Relaxed structures from a DFT study of an N vacancy near the interface of SiO2 on GaN(1-100)

They can include metastable forms and reference structures, such as a clean host or a free molecule. Learned potentials proposed many of the starting structures, and made any amorphous part.

A periodic cell (Ga80H4N79O70Si35, charge -3), relaxed in r2SCAN:
268
Lattice="12.7344 0 0 0 10.3688 0 -0.7418 0.9081 25.2844" pbc="T T T"
N 10.874 4.757 0.371
Ga 10.881 2.773 0.542
Ga 1.401 2.84 0.617
N 1.394 4.806 0.625
N 4.576 4.888 0.611
Ga 1.384 8.109 0.613
N 10.839 9.942 0.625
N 1.464 10.089 0.567
N 7.706 4.657 0.678
Ga 10.926 7.99 0.654
Ga 7.73 8.055 0.711
Ga 4.587 2.921 0.804
Ga 4.54 8.114 0.819
N 4.609 10.067 0.831
N 7.691 10.023 0.907
Ga 7.728 2.74 0.955
N 12.487 2.229 1.433
Ga 12.478 5.484 1.448
Ga 12.525 0.295 1.507
N 2.974 2.273 1.615
Ga 9.34 5.402 1.55
Ga 2.957 5.544 1.582
N 9.338 7.353 1.618
N 12.544 7.441 1.566
Ga 2.959 0.337 1.723
Ga 9.348 0.256 1.732
N 9.405 2.199 1.706
Ga 6.159 5.464 1.667
N 6.149 7.409 1.685
N 2.908 7.491 1.666
N 6.107 2.247 1.824
Ga 6.138 0.309 1.852
Ga 0.017 2.892 3.295
N 12.469 4.876 3.294
Ga 2.664 2.938 3.449
N 9.341 4.796 3.401
N 2.982 4.898 3.392
Ga 12.541 8.053 3.435
N 12.567 10.019 3.376
Ga 9.43 2.845 3.518
N 6.148 4.824 3.487
Ga 6.145 8.033 3.537
Ga 9.354 8.009 3.473
Ga 2.909 8.073 3.525
N 2.91 10.037 3.528
N 9.365 9.968 3.525
Ga 6.093 2.871 3.616
N 6.133 9.984 3.615
N 11.08 2.224 4.35
Ga 1.34 5.423 4.317
Ga 10.945 5.438 4.33
Ga 11.011 0.269 4.372
N 4.426 2.241 4.408
N 7.779 2.211 4.419
Ga 7.766 5.431 4.385
Ga 4.531 5.457 4.39
N 1.344 7.378 4.42
N 4.528 7.412 4.417
N 7.759 7.382 4.407
N 10.952 7.393 4.378
Ga 4.497 0.291 4.462
Ga 7.771 0.254 4.454
Ga 1.342 0.404 4.567
Ga 1.419 2.572 6.09
N 1.366 4.659 6.135
Ga 4.528 2.818 6.243
Ga 10.988 2.808 6.2
N 4.563 4.775 6.22
N 7.764 4.782 6.223
N 10.936 4.767 6.178
Ga 10.965 7.994 6.228
N 10.963 9.95 6.214
Ga 7.775 2.827 6.252
Ga 1.371 7.94 6.281
Ga 4.538 7.998 6.269
Ga 7.759 8.004 6.254
N 1.381 9.842 6.336
N 4.549 9.948 6.272
N 7.764 9.956 6.271
N 6.166 2.182 7.141
Ga -0.193 5.343 7.117
Ga 2.93 5.347 7.112
Ga 6.158 5.408 7.139
Ga 9.368 5.403 7.137
Ga 9.377 10.594 7.144
N -0.211 2.145 7.176
N 3.001 2.135 7.205
N 9.375 2.18 7.155
N 2.967 7.304 7.211
N 12.52 7.302 7.205
N 6.152 7.36 7.163
N 9.365 7.357 7.151
Ga -0.198 10.562 7.18
Ga 2.961 10.555 7.202
Ga 6.149 10.595 7.154
Ga -0.211 2.796 8.974
Ga 2.968 2.797 8.982
Ga 6.164 2.813 8.974
Ga 9.355 2.807 8.997
N -0.217 4.748 8.992
N 2.956 4.751 8.977
N 6.171 4.767 8.988
N 9.357 4.759 8.99
Ga -0.18 7.967 9.043
Ga 6.143 7.99 8.999
Ga 9.373 7.992 8.978
N -0.211 9.917 9.021
N 2.973 9.913 9.035
N 6.15 9.942 8.987
N 9.356 9.948 8.988
Ga 2.959 7.969 9.056
N 1.374 2.13 9.877
N 4.584 2.15 9.888
N 7.747 2.188 9.946
N 10.934 2.169 9.949
Ga 1.371 5.415 9.9
Ga 4.557 5.408 9.869
Ga 7.77 5.38 9.92
Ga 10.936 5.379 9.936
N 7.767 7.334 9.868
Ga 1.382 10.534 9.941
Ga 4.561 10.56 9.921
Ga 7.743 10.601 9.867
Ga 10.946 10.58 9.911
N 10.949 7.332 9.957
N 4.56 7.356 9.997
N 1.398 7.356 10.084
Ga 1.377 2.837 11.634
Ga 7.774 8.01 11.645
Ga 4.561 2.821 11.666
N 1.359 4.799 11.727
N 4.565 4.777 11.689
N 10.947 9.926 11.74
N 7.724 9.957 11.683
Ga 7.715 2.811 11.798
Ga 10.94 2.821 11.769
N 7.789 4.755 11.801
N 10.907 4.769 11.81
Ga 10.958 7.977 11.764
N 1.389 9.902 11.782
N 4.542 9.932 11.755
Ga 4.572 7.993 11.854
Ga 1.419 7.975 12.002
N 2.953 2.204 12.537
N -0.166 2.116 12.631
Ga 6.15 5.356 12.647
N 6.259 7.314 12.642
Ga 9.326 10.561 12.594
N 6.097 2.118 12.748
N 9.336 2.126 12.652
Ga -0.213 5.341 12.745
Ga 2.982 5.399 12.652
N 9.324 7.402 12.668
Ga -0.202 10.513 12.695
Ga 6.141 10.522 12.677
Ga 2.964 10.587 12.727
Ga 9.344 5.419 12.797
N -0.246 7.295 12.924
N 3.128 7.343 13.166
H 9.359 2.408 13.634
Si 0.037 2.741 14.244
Si 2.892 2.849 14.165
O 2.878 4.436 14.168
O 5.991 4.401 14.202
O 6.117 9.525 14.222
O 9.18 9.76 14.207
H 2.89 10.286 14.213
Si 5.753 2.828 14.329
O -0.2 4.322 14.271
Si 6.392 7.95 14.278
Si 9.231 8.162 14.264
O -0.231 9.596 14.295
Si 12.154 8.05 14.511
O 9.454 5.021 14.598
O 1.506 2.291 14.806
O 4.27 2.352 14.846
Si 3.659 7.455 14.907
O 7.85 7.589 14.926
O 5.244 7.079 15.018
O 10.612 7.734 14.972
O 11.651 1.915 15.079
O 6.664 2.156 15.457
O 3.684 8.9 15.713
O 0.179 7.361 15.766
O 2.888 6.428 15.898
Si 9.354 4.722 16.164
Si 11.367 2.311 16.606
O 10.372 3.55 16.628
O 7.895 4.157 16.552
Si 7.259 2.72 16.834
O 8.244 1.502 17.164
O 9.618 5.895 17.249
O 0.03 2.748 17.28
Si 3.91 9.168 17.3
O 10.782 1.057 17.446
Si 0.114 7.592 17.372
Si 2.805 6.426 17.518
O 0.42 9.174 17.562
O 2.817 10.312 17.681
O 1.258 6.603 17.966
O 3.642 7.726 18.012
O 5.305 9.64 18.01
O 6.28 2.961 18.083
Si 9.36 1.114 18.218
O 3.435 5.112 18.219
O 11.495 7.312 18.195
Si 1.445 9.999 18.483
Si 10.126 6.564 18.619
Si 0.428 2.517 18.823
O 9.019 10.065 18.834
O 0.804 0.973 19.067
O 1.653 3.463 19.136
O 8.951 7.547 19.131
O 9.403 2.287 19.337
O 4.152 2.807 19.426
Si 3.107 4.028 19.386
Si 5.741 2.567 19.542
Si 5.635 9.854 19.61
O 1.823 9.015 19.68
O 11.953 2.959 19.776
O 6.055 1.024 19.857
O 10.436 5.625 19.926
Si 8.56 8.922 19.859
O 6.942 8.985 20.061
Si 10.59 2.423 20.439
O 4.308 9.568 20.516
O 6.399 3.429 20.748
Si 2.911 8.776 20.833
O 10.878 0.924 20.93
O 3.114 4.671 20.856
O 3.306 7.23 20.869
O 8.157 5.353 21.128
O 5.464 5.825 21.205
O 9.428 9.109 21.226
Si 9.76 5.119 21.325
O 10.091 3.535 21.487
Si 6.689 4.808 21.547
Si 3.87 5.903 21.543
O 12.063 9.016 21.769
Si 10.716 9.937 21.805
O 2.067 9.146 22.142
O 10.344 5.828 22.683
Si 0.587 9.319 22.796
O 3.455 5.858 23.107
O 0.338 10.911 23.08
O 6.7 4.699 23.158
O 10.529 10.484 23.296
O 2.644 0.931 23.82
O 8.19 11.058 23.807
O 8.252 6.639 23.879
O 5.423 11.114 23.887
Si 9.856 6.524 24.093
O 5.623 6.846 24.066
Si 1.108 1.335 24.243
Si 6.892 5.889 24.246
O 0.543 8.464 24.152
Si 9.718 1.078 24.28
O 10.018 2.65 24.293
O 0.804 2.901 24.279
O 10.398 7.997 24.337
Si 4.039 6.677 24.374
Si 4.029 1.352 24.513
O 4.089 2.948 24.524
O 3.496 8.166 24.511
H 7.015 8.755 24.485
Si 6.855 1.204 24.556
O 6.959 2.777 24.665
H 0.684 6.077 24.953

A periodic cell (Ga80H4N79O70Si35, charge -3), relaxed in r2SCAN:
268
Lattice="12.7344 0 0 0 10.3688 0 -0.7418 0.9081 25.2844" pbc="T T T"
N 10.866 4.682 0.384
Ga 10.859 2.705 0.558
N 4.554 4.839 0.648
Ga 1.364 8.023 0.627
N 10.788 9.855 0.594
N 1.44 10.017 0.601
N 7.69 4.604 0.689
N 1.396 4.72 0.682
Ga 10.909 7.901 0.65
Ga 7.708 8.007 0.695
Ga 1.384 2.77 0.756
Ga 4.514 8.068 0.829
Ga 7.695 2.69 0.948
Ga 4.52 2.882 0.92
N 4.575 10.025 0.854
N 7.654 9.979 0.888
Ga 12.459 0.194 1.463
N 12.442 2.137 1.488
Ga 12.476 5.341 1.507
Ga 9.326 5.343 1.55
Ga 2.948 5.483 1.629
N 9.311 7.291 1.608
N 12.52 7.301 1.561
Ga 9.313 0.188 1.718
N 9.369 2.132 1.7
Ga 6.151 5.425 1.676
N 2.893 7.432 1.681
N 6.134 7.369 1.683
Ga 2.935 0.31 1.754
N 6.092 2.204 1.85
N 2.917 2.257 1.849
Ga 6.116 0.266 1.857
N 12.401 9.843 3.28
Ga 12.602 2.554 3.431
N 12.541 4.649 3.366
N 9.346 4.747 3.402
N 2.991 4.857 3.442
Ga 12.489 7.937 3.405
Ga 9.374 2.799 3.506
N 6.157 4.802 3.501
Ga 9.338 7.937 3.463
Ga 2.899 8.05 3.525
Ga 6.142 7.999 3.533
N 9.304 9.894 3.507
N 2.897 10.012 3.537
Ga 6.156 2.851 3.63
N 6.12 9.942 3.615
Ga 2.872 2.899 3.8
Ga 1.173 0.382 4.26
Ga 10.973 5.34 4.337
Ga 10.926 0.18 4.357
N 10.924 2.133 4.394
N 7.784 2.176 4.444
Ga 1.355 5.413 4.356
Ga 7.778 5.41 4.395
Ga 4.549 5.461 4.416
N 10.93 7.297 4.376
N 1.323 7.368 4.397
N 4.523 7.408 4.423
N 7.748 7.353 4.415
Ga 7.748 0.22 4.456
Ga 4.506 0.256 4.473
N 4.599 2.191 4.494
Ga 1.596 2.889 6.061
N 1.376 10.015 6.14
Ga 11.002 2.809 6.209
N 4.581 4.802 6.249
N 7.78 4.777 6.232
N 10.954 4.764 6.199
N 1.384 4.856 6.225
Ga 1.368 8.048 6.222
Ga 10.96 7.991 6.214
N 10.96 9.945 6.204
Ga 4.607 2.839 6.303
Ga 7.81 2.823 6.271
Ga 4.554 8.031 6.273
Ga 7.766 8.005 6.256
N 4.561 9.972 6.284
N 7.768 9.956 6.276
N -0.09 2.219 7.049
Ga -0.173 0.266 7.104
Ga -0.2 5.435 7.142
Ga 9.38 5.411 7.144
Ga 2.946 10.623 7.145
Ga 9.385 10.599 7.146
N 3.042 2.19 7.213
N 6.221 2.196 7.187
N 9.407 2.184 7.176
Ga 6.184 5.429 7.156
Ga 2.971 5.461 7.151
N -0.199 7.391 7.182
N 2.958 7.412 7.194
N 6.16 7.379 7.169
N 9.371 7.364 7.152
Ga 6.164 10.611 7.167
Ga -0.164 2.84 8.903
Ga 2.998 2.849 8.989
Ga 6.2 2.845 9.006
Ga 9.379 2.833 9.007
N -0.201 4.794 8.986
N 2.98 4.806 8.987
N 6.191 4.797 9.003
N 9.371 4.784 8.997
Ga -0.167 8.031 9.024
Ga 6.156 8.02 9.007
Ga 9.384 8.015 8.979
N -0.185 9.983 8.957
N 2.972 9.976 8.988
N 6.163 9.969 8.994
N 9.369 9.97 8.986
Ga 2.966 8.034 9.053
N 1.394 2.182 9.855
N 4.606 2.189 9.892
N 10.984 2.206 9.905
Ga 7.79 5.41 9.932
Ga 10.954 5.415 9.935
Ga 1.385 5.466 9.901
Ga 4.577 5.454 9.883
N 7.781 7.362 9.871
N 10.969 7.37 9.942
Ga 1.393 10.589 9.917
Ga 4.564 10.6 9.905
Ga 7.76 10.627 9.872
Ga 10.973 10.617 9.881
N 7.78 2.214 9.964
N 4.567 7.401 9.992
N 1.404 7.408 10.064
Ga 1.39 2.879 11.619
Ga 7.789 8.04 11.649
Ga 4.575 2.859 11.668
Ga 10.972 2.854 11.737
N 1.373 4.839 11.722
N 4.582 4.815 11.697
N 4.551 9.972 11.74
N 7.739 9.986 11.684
N 10.969 9.961 11.713
Ga 7.74 2.844 11.811
N 7.804 4.787 11.809
N 10.924 4.803 11.803
Ga 10.977 8.01 11.755
N 1.402 9.944 11.757
Ga 4.579 8.031 11.857
Ga 1.435 8.012 11.99
N 2.964 2.241 12.526
N -0.147 2.151 12.614
N 9.37 2.158 12.634
N 6.272 7.349 12.645
Ga 9.35 10.594 12.577
N 6.112 2.154 12.742
Ga -0.197 5.376 12.743
Ga 2.995 5.444 12.653
Ga 6.165 5.391 12.657
N 9.343 7.432 12.665
Ga -0.185 10.546 12.68
Ga 2.973 10.623 12.712
Ga 6.151 10.557 12.668
Ga 9.363 5.447 12.799
N -0.233 7.329 12.919
N 3.154 7.379 13.182
H 9.418 2.441 13.616
Si 0.047 2.77 14.23
Si 2.9 2.883 14.156
O 6.006 4.433 14.21
O 2.882 4.47 14.162
O 6.125 9.564 14.216
O 9.211 9.797 14.194
H 2.901 10.312 14.197
Si 5.763 2.859 14.324
O -0.197 4.349 14.267
Si 6.407 7.99 14.279
Si 9.251 8.2 14.258
O -0.216 9.629 14.282
Si 12.169 8.083 14.505
O 9.449 5.019 14.595
O 1.516 2.321 14.796
O 4.278 2.385 14.837
Si 3.681 7.481 14.917
O 7.868 7.635 14.923
O 5.27 7.12 15.036
O 10.628 7.765 14.972
O 11.666 1.927 15.057
O 6.673 2.17 15.441
O 3.688 8.925 15.726
O 0.189 7.396 15.766
O 2.911 6.447 15.904
Si 9.363 4.709 16.159
Si 11.377 2.297 16.589
O 10.378 3.532 16.618
O 7.906 4.15 16.573
Si 7.269 2.708 16.825
O 8.253 1.482 17.13
O 9.649 5.882 17.237
O 0.038 2.726 17.275
Si 3.907 9.182 17.314
O 10.79 1.036 17.419
Si 0.113 7.607 17.375
Si 2.81 6.44 17.521
O 0.41 9.189 17.583
O 2.813 10.321 17.7
O 1.26 6.616 17.961
O 3.643 7.739 18.027
O 5.302 9.655 18.023
O 6.283 2.92 18.074
Si 9.365 1.087 18.185
O 3.435 5.125 18.226
O 11.498 7.313 18.204
Si 1.443 10.006 18.503
Si 10.131 6.552 18.614
Si 0.426 2.52 18.823
O 9.017 10.037 18.797
O 0.816 0.984 19.094
O 1.634 3.49 19.135
O 8.933 7.52 19.105
O 9.399 2.252 19.312
O 4.134 2.796 19.388
Si 3.101 4.028 19.376
Si 5.723 2.555 19.531
Si 5.628 9.848 19.625
O 1.82 9.013 19.694
O 11.937 2.955 19.763
Si 8.555 8.901 19.828
O 6.03 1.02 19.89
O 10.427 5.616 19.927
O 6.942 8.98 20.055
Si 10.578 2.4 20.418
O 4.309 9.534 20.535
O 6.365 3.442 20.727
O 10.881 0.904 20.914
O 3.133 4.645 20.858
O 3.262 7.21 20.905
Si 2.899 8.765 20.851
O 8.143 5.342 21.129
O 5.455 5.844 21.222
O 9.435 9.078 21.187
Si 9.745 5.092 21.317
O 10.063 3.504 21.466
Si 6.67 4.806 21.54
Si 3.859 5.888 21.558
O 12.064 9.003 21.762
Si 10.71 9.911 21.776
O 2.056 9.159 22.156
O 10.333 5.77 22.688
Si 0.572 9.308 22.806
O 3.448 5.807 23.123
O 0.295 10.894 23.12
O 6.679 4.668 23.151
O 10.482 10.436 23.267
O 2.608 0.888 23.842
O 8.139 11.03 23.781
O 8.243 6.579 23.903
O 5.365 11.107 23.889
Si 9.851 6.456 24.102
O 5.603 6.797 24.104
O 0.528 8.434 24.151
Si 9.673 1.017 24.261
Si 1.081 1.288 24.292
O 10 2.585 24.308
Si 6.875 5.839 24.257
O 10.391 7.93 24.33
O 0.816 2.857 24.404
Si 4.017 6.62 24.401
Si 6.81 1.172 24.544
Si 3.979 1.324 24.547
O 3.472 8.11 24.526
H 7.001 8.717 24.468
O 3.988 2.919 24.628
O 6.908 2.745 24.654
H 0.675 5.953 24.997

A periodic cell (Ga80H4N79O70Si35, charge -2, net moment 1 μB), relaxed in r2SCAN:
268
Lattice="12.7344 0 0 0 10.3688 0 -0.7418 0.9081 25.2844" pbc="T T T"
N 10.88 4.756 0.384
Ga 1.403 2.842 0.612
Ga 10.89 2.773 0.557
N 1.394 4.809 0.628
N 4.577 4.889 0.613
Ga 1.388 8.109 0.611
N 10.847 9.943 0.638
N 1.464 10.089 0.575
N 7.709 4.656 0.685
Ga 10.929 7.991 0.657
Ga 7.734 8.055 0.713
Ga 4.593 2.923 0.794
Ga 4.544 8.114 0.818
N 4.612 10.066 0.836
N 7.695 10.024 0.915
Ga 7.731 2.741 0.958
Ga 12.48 5.49 1.448
Ga 12.531 0.295 1.512
N 12.498 2.232 1.457
N 2.979 2.272 1.604
Ga 9.341 5.403 1.551
Ga 2.961 5.547 1.577
N 9.342 7.353 1.627
N 12.548 7.446 1.576
Ga 2.963 0.335 1.719
Ga 9.351 0.256 1.735
N 9.409 2.199 1.714
Ga 6.162 5.465 1.663
N 6.152 7.41 1.69
N 2.911 7.492 1.67
N 6.107 2.248 1.827
Ga 6.14 0.31 1.852
Ga 0.02 2.912 3.304
N 12.472 4.884 3.299
Ga 2.678 2.944 3.42
N 9.343 4.799 3.408
N 2.984 4.9 3.392
Ga 12.548 8.057 3.44
N 12.576 10.028 3.391
Ga 9.431 2.848 3.52
N 6.149 4.826 3.489
Ga 6.147 8.036 3.537
Ga 9.357 8.011 3.476
Ga 2.912 8.075 3.525
N 2.909 10.041 3.532
N 9.368 9.971 3.532
Ga 6.091 2.875 3.613
N 6.133 9.988 3.62
Ga 1.343 5.426 4.317
Ga 10.945 5.443 4.332
Ga 11.012 0.271 4.377
N 4.417 2.245 4.406
N 7.778 2.214 4.422
N 11.085 2.228 4.356
Ga 7.766 5.433 4.385
Ga 4.534 5.461 4.389
N 1.348 7.379 4.426
N 4.529 7.414 4.42
N 7.761 7.385 4.412
N 10.957 7.397 4.384
Ga 4.496 0.293 4.462
Ga 7.771 0.256 4.454
Ga 1.349 0.393 4.579
Ga 1.391 2.56 6.101
N 1.364 4.65 6.133
Ga 4.523 2.82 6.242
Ga 10.982 2.81 6.205
N 4.562 4.777 6.221
N 7.763 4.785 6.225
N 10.934 4.769 6.18
Ga 10.966 7.994 6.232
N 10.961 9.951 6.219
Ga 7.771 2.829 6.253
Ga 1.371 7.94 6.285
Ga 4.536 7.999 6.269
Ga 7.759 8.007 6.255
N 1.377 9.84 6.345
N 4.545 9.95 6.274
N 7.762 9.958 6.273
N 6.16 2.184 7.139
Ga -0.195 5.339 7.118
Ga 2.929 5.343 7.111
Ga 6.157 5.41 7.138
Ga 9.366 5.405 7.139
Ga 9.374 10.594 7.146
N 2.988 2.138 7.196
N 12.508 2.142 7.187
N 9.37 2.181 7.157
N -0.212 7.298 7.211
N 2.966 7.302 7.213
N 6.15 7.362 7.164
N 9.366 7.359 7.153
Ga -0.204 10.559 7.188
Ga 2.958 10.557 7.203
Ga 6.147 10.595 7.153
Ga -0.216 2.796 8.982
Ga 2.962 2.797 8.979
Ga 6.161 2.813 8.972
Ga 9.353 2.807 8.999
N -0.217 4.749 8.992
N 2.952 4.751 8.974
N 6.169 4.768 8.986
N 9.355 4.759 8.99
Ga -0.181 7.966 9.049
Ga 6.142 7.992 9
Ga 9.373 7.993 8.979
N -0.214 9.915 9.026
N 2.97 9.915 9.034
N 6.148 9.943 8.986
N 9.355 9.949 8.989
Ga 2.958 7.97 9.056
N 1.371 2.13 9.878
N 4.579 2.152 9.883
N 7.744 2.188 9.942
Ga 1.37 5.414 9.902
Ga 4.555 5.408 9.866
Ga 7.769 5.38 9.92
Ga 10.934 5.379 9.938
N 7.766 7.334 9.864
Ga 1.38 10.534 9.944
Ga 4.558 10.562 9.92
Ga 7.741 10.602 9.867
Ga 10.943 10.58 9.916
N 10.929 2.169 9.953
N 10.948 7.332 9.958
N 4.558 7.356 9.993
N 1.4 7.356 10.089
Ga 1.376 2.835 11.639
Ga 7.774 8.01 11.642
Ga 4.558 2.82 11.665
N 1.359 4.799 11.726
N 4.562 4.777 11.683
N 10.944 9.925 11.741
N 7.723 9.957 11.678
Ga 7.714 2.809 11.798
Ga 10.938 2.821 11.776
N 7.787 4.753 11.796
N 10.906 4.769 11.807
Ga 4.575 7.994 11.849
Ga 10.957 7.977 11.767
N 1.387 9.901 11.781
N 4.539 9.931 11.751
Ga 1.414 7.977 12.009
N 2.953 2.202 12.534
N -0.166 2.117 12.629
Ga 6.149 5.354 12.645
N 6.256 7.311 12.629
Ga 9.323 10.56 12.597
N 6.096 2.117 12.738
N 9.333 2.125 12.652
Ga -0.215 5.34 12.747
Ga 2.983 5.391 12.653
N 9.321 7.399 12.661
Ga -0.203 10.514 12.698
Ga 6.139 10.521 12.674
Ga 2.963 10.586 12.728
Ga 9.342 5.418 12.799
N -0.245 7.294 12.92
N 3.114 7.342 13.141
H 9.352 2.405 13.634
Si 0.036 2.739 14.248
Si 2.894 2.845 14.167
O 2.883 4.432 14.166
O 5.992 4.397 14.192
O 6.112 9.519 14.212
O 9.169 9.754 14.204
H 2.886 10.277 14.211
Si 5.757 2.824 14.327
O -0.196 4.32 14.267
Si 6.385 7.944 14.269
Si 9.225 8.157 14.262
O -0.231 9.593 14.289
Si 12.152 8.049 14.513
O 9.457 5.024 14.592
O 1.508 2.286 14.8
O 4.274 2.344 14.838
Si 3.646 7.456 14.898
O 7.841 7.579 14.914
O 5.229 7.068 14.988
O 10.609 7.73 14.961
O 11.65 1.913 15.077
O 6.672 2.151 15.448
O 3.686 8.899 15.698
O 0.174 7.36 15.764
O 2.871 6.431 15.881
Si 9.354 4.722 16.162
O 7.894 4.155 16.536
Si 11.368 2.311 16.608
O 10.374 3.551 16.617
Si 7.265 2.716 16.829
O 8.254 1.503 17.155
O 9.615 5.895 17.248
O 0.034 2.752 17.274
Si 3.908 9.167 17.293
O 10.786 1.058 17.449
Si 0.11 7.592 17.374
Si 2.799 6.422 17.507
O 0.417 9.173 17.557
O 2.812 10.308 17.665
O 1.254 6.6 17.96
O 3.64 7.721 17.995
O 5.301 9.639 18.005
O 6.285 2.959 18.076
Si 9.362 1.112 18.219
O 3.432 5.108 18.202
O 11.49 7.311 18.192
Si 1.444 10 18.476
Si 10.123 6.562 18.621
Si 0.43 2.52 18.819
O 9.019 10.063 18.832
O 0.808 0.976 19.058
O 1.65 3.47 19.139
O 8.949 7.545 19.134
O 9.402 2.283 19.34
O 4.152 2.806 19.409
Si 3.109 4.029 19.376
Si 5.741 2.568 19.536
Si 5.633 9.856 19.606
O 1.824 9.018 19.675
O 11.95 2.956 19.768
O 6.055 1.026 19.852
O 10.436 5.625 19.928
Si 8.558 8.922 19.859
O 6.94 8.986 20.058
Si 10.591 2.421 20.439
O 4.306 9.57 20.512
O 6.393 3.436 20.743
O 3.13 4.672 20.846
Si 2.91 8.778 20.828
O 10.88 0.925 20.939
O 3.304 7.232 20.867
O 8.161 5.351 21.139
O 5.473 5.838 21.211
O 9.425 9.111 21.229
Si 9.764 5.116 21.328
O 10.097 3.533 21.491
Si 6.69 4.81 21.546
Si 3.876 5.908 21.535
O 12.059 9.011 21.776
Si 10.715 9.936 21.807
O 2.066 9.145 22.14
O 10.348 5.822 22.691
Si 0.588 9.314 22.795
O 3.464 5.859 23.104
O 0.337 10.905 23.087
O 6.698 4.701 23.162
O 10.532 10.479 23.304
O 2.644 0.929 23.829
O 8.199 11.061 23.822
O 8.257 6.639 23.896
O 5.429 11.109 23.896
Si 9.861 6.52 24.096
O 5.628 6.852 24.083
Si 1.107 1.333 24.243
Si 6.895 5.888 24.247
O 0.548 8.461 24.156
Si 9.729 1.078 24.287
O 10.035 2.649 24.313
O 0.797 2.898 24.282
Si 4.042 6.679 24.37
O 10.408 7.99 24.35
Si 4.033 1.35 24.512
O 4.097 2.946 24.522
O 3.495 8.165 24.516
H 7.029 8.757 24.488
Si 6.86 1.205 24.561
O 6.964 2.778 24.672
H 0.684 6.081 24.956
